Relaxed surfaces of Y2Mn3Ge (R-3m)

Miller indices refer to the conventional cell with roughly a = 5.7 Å, c = 12.7 Å. A slab's termination, or an adsorbate's site, needn't be the most stable one. Unless it was free, the lattice is the bulk crystal's, which may come from another functional.

A (0001) slab (6 Ge, 18 Mn and 12 Y atoms, net moment 1.1 μB), relaxed in r2SCAN:
36
Lattice="5.4792 0 0 0 9.5598 0 0 0 28.8279" pbc="T T F"
Ge 5.442 0.083 7.917
Y 2.771 1.353 8.174
Y 0.141 6.686 8.266
Mn 3.996 4.089 9.744
Mn 1.282 4.003 9.833
Mn 0.03 1.635 9.933
Mn 4.048 8.772 9.94
Mn 2.814 6.431 10
Mn 1.335 8.843 9.968
Y 2.804 1.668 11.493
Y 0.083 6.375 11.532
Ge 5.451 3.182 12.1
Ge 2.7 8.017 12.164
Y 0.036 0.031 12.754
Y 2.794 4.809 12.754
Mn 2.786 0.031 14.414
Mn 4.077 2.41 14.413
Mn 1.331 2.45 14.374
Mn 0.064 4.811 14.414
Mn 4.077 7.212 14.415
Mn 1.331 7.171 14.454
Y 0.036 0.031 16.074
Y 2.794 4.813 16.074
Ge 2.7 1.604 16.664
Ge 5.451 6.44 16.728
Y 0.083 3.247 17.296
Y 2.804 7.953 17.335
Mn 2.814 3.19 18.828
Mn 1.335 0.779 18.86
Mn 4.048 0.85 18.888
Mn 0.03 7.987 18.895
Mn 1.282 5.619 18.995
Mn 3.996 5.533 19.084
Y 0.141 2.935 20.562
Y 2.771 8.269 20.654
Ge 5.442 9.539 20.91

A (0001) slab (6 Ge, 18 Mn and 12 Y atoms), relaxed in r2SCAN with the first 12 atoms held:
36
Lattice="5.4792 0 0 0 9.5598 0 0 0 28.2589" pbc="T T F"
Ge 2.694 1.635 12.159
Ge 5.434 6.414 12.159
Y 0.035 3.235 12.728
Y 2.775 8.015 12.728
Mn 1.332 0.823 14.426
Mn 4.071 0.873 14.402
Mn 2.79 3.238 14.414
Mn 4.071 5.603 14.426
Mn 1.332 5.653 14.402
Mn 0.051 8.018 14.414
Y 0.035 3.241 16.1
Y 2.775 8.021 16.1
Ge 5.382 3.314 7.948
Ge 2.643 8.094 7.948
Y 0.069 0.108 8.157
Y 2.809 4.887 8.157
Mn 4.017 2.438 9.918
Mn 1.337 2.491 9.923
Mn 1.278 7.218 9.918
Mn 4.077 7.271 9.923
Mn 2.795 0.053 9.98
Mn 0.055 4.833 9.98
Y 0.064 0.063 11.526
Y 2.804 4.843 11.526
Ge 5.43 0.062 16.677
Ge 2.69 4.842 16.677
Y 2.807 1.646 17.29
Y 0.067 6.426 17.29
Mn 0.032 1.634 18.874
Mn 4.019 4.064 18.939
Mn 2.772 6.414 18.874
Mn 1.279 8.843 18.939
Mn 1.278 3.974 18.986
Mn 4.018 8.754 18.986
Y 2.86 1.62 20.498
Y 0.12 6.4 20.498

A (10-17) slab (12 Ge, 36 Mn and 24 Y atoms, net moment 2 μB), relaxed in r2SCAN:
72
Lattice="5.4792 0 0 0 24.0222 0 0 0 26.0671" pbc="T T F"
Mn 1.891 4.028 7.68
Y 2 9.171 8.104
Y 4.755 21.157 8.062
Mn 0.408 6.221 8.635
Mn 3.168 18.206 8.605
Mn 3.17 6.119 8.675
Mn 0.436 18.133 8.695
Ge 4.625 0.084 8.771
Ge 1.882 12.144 8.804
Y 4.616 3.193 9.118
Y 1.826 15.222 9.249
Y 1.943 1.116 9.477
Mn 4.674 8.301 9.642
Y 4.678 13.084 9.623
Mn 1.972 20.283 9.609
Ge 4.539 16.348 10.197
Mn 3.206 22.476 10.347
Ge 1.792 4.474 10.385
Mn 0.455 10.474 10.404
Mn 0.458 22.529 10.401
Mn 3.159 10.531 10.457
Y 1.942 7.68 11.035
Y 4.703 19.67 11.004
Mn 4.634 0.709 11.243
Mn 1.884 12.727 11.287
Y 4.665 5.72 11.516
Y 1.957 17.721 11.502
Mn 0.454 2.853 12.036
Mn 3.166 2.907 12.031
Mn 0.425 14.926 12.045
Mn 3.212 14.855 12.08
Ge 4.586 8.912 12.244
Ge 1.856 20.93 12.198
Y 1.916 0.057 12.693
Y 4.649 12.047 12.786
Mn 1.909 5.07 13.034
Mn 4.674 17.081 13.034
Y 4.649 22.115 13.281
Y 1.916 10.083 13.374
Ge 4.586 1.228 13.823
Ge 1.856 13.233 13.869
Mn 3.166 7.234 14.036
Mn 0.454 7.287 14.031
Mn 0.425 19.236 14.023
Mn 3.212 19.308 13.987
Y 4.665 4.42 14.551
Y 1.957 16.442 14.566
Mn 4.634 9.431 14.824
Mn 1.884 21.436 14.78
Y 1.942 2.461 15.032
Y 4.703 14.492 15.063
Mn 3.159 23.632 15.61
Ge 1.792 5.666 15.682
Mn 0.458 11.633 15.666
Mn 3.206 11.687 15.721
Mn 0.455 23.688 15.664
Ge 4.539 17.815 15.87
Mn 4.674 1.839 16.425
Y 4.678 21.078 16.444
Mn 1.972 13.879 16.458
Y 1.943 9.025 16.59
Y 1.826 18.94 16.818
Y 4.616 6.947 16.949
Ge 4.625 10.056 17.296
Ge 1.882 22.018 17.263
Mn 0.408 3.919 17.432
Mn 3.17 4.021 17.392
Mn 0.436 16.03 17.372
Mn 3.168 15.956 17.462
Y 2 0.969 17.963
Y 4.755 13.005 18.005
Mn 1.891 6.113 18.387

A (01-15) slab (12 Ge, 36 Mn and 24 Y atoms, net moment 1.2 μB), relaxed in r2SCAN:
72
Lattice="5.4792 0 0 0 18.3443 0 0 0 29.3997" pbc="T T F"
Mn 2.724 15.011 7.931
Y 0.048 0.853 8.517
Y 2.862 10.044 8.52
Mn 1.315 3.713 8.916
Mn 4.046 3.683 8.949
Ge 5.399 8.299 8.928
Mn 1.29 12.846 8.921
Mn 4.04 12.917 8.892
Ge 2.673 17.454 8.885
Y 2.684 6.64 9.078
Y 5.473 15.784 9.182
Mn 2.802 1.573 9.974
Mn 0.065 10.78 10.013
Y 2.751 14.994 10.95
Y 0.028 5.881 10.967
Mn 1.373 8.732 11.07
Mn 4.049 8.719 11.14
Mn 4.095 17.913 11.104
Ge 2.695 4.22 11.209
Ge 5.407 13.326 11.194
Mn 1.309 17.89 11.153
Y 0.064 2.463 11.429
Y 2.822 11.61 11.44
Mn 2.761 6.673 12.327
Mn 0.026 15.846 12.371
Y 2.781 1.679 13.232
Y 0.05 10.845 13.24
Mn 4.055 4.603 13.515
Ge 2.719 9.141 13.479
Mn 1.319 13.767 13.517
Ge 5.445 18.333 13.504
Mn 1.324 4.578 13.56
Mn 4.059 13.742 13.57
Y 0.033 7.519 13.808
Y 2.77 16.685 13.81
Mn 0.042 2.505 14.7
Mn 2.77 11.677 14.7
Y 2.77 6.669 15.589
Y 0.033 15.835 15.592
Mn 1.324 0.432 15.84
Mn 4.059 9.612 15.829
Mn 4.055 0.406 15.885
Ge 5.445 5.021 15.896
Mn 1.319 9.587 15.883
Ge 2.719 14.213 15.921
Y 2.781 3.33 16.167
Y 0.05 12.509 16.16
Mn 0.026 7.508 17.028
Mn 2.761 16.681 17.073
Y 0.064 2.547 17.971
Y 2.822 11.744 17.96
Ge 2.695 0.79 18.191
Mn 1.309 5.464 18.247
Ge 5.407 10.028 18.205
Mn 4.095 5.441 18.296
Mn 1.373 14.622 18.329
Mn 4.049 14.635 18.26
Y 2.751 8.36 18.45
Y 0.028 17.473 18.433
Mn 2.802 3.437 19.425
Mn 0.065 12.574 19.387
Y 5.473 7.57 20.217
Y 2.684 16.714 20.322
Mn 1.315 1.297 20.484
Mn 4.046 1.327 20.451
Ge 2.673 5.9 20.515
Mn 4.04 10.437 20.508
Mn 1.29 10.508 20.479
Ge 5.399 15.055 20.471
Y 0.048 4.157 20.883
Y 2.862 13.31 20.879
Mn 2.724 8.343 21.468
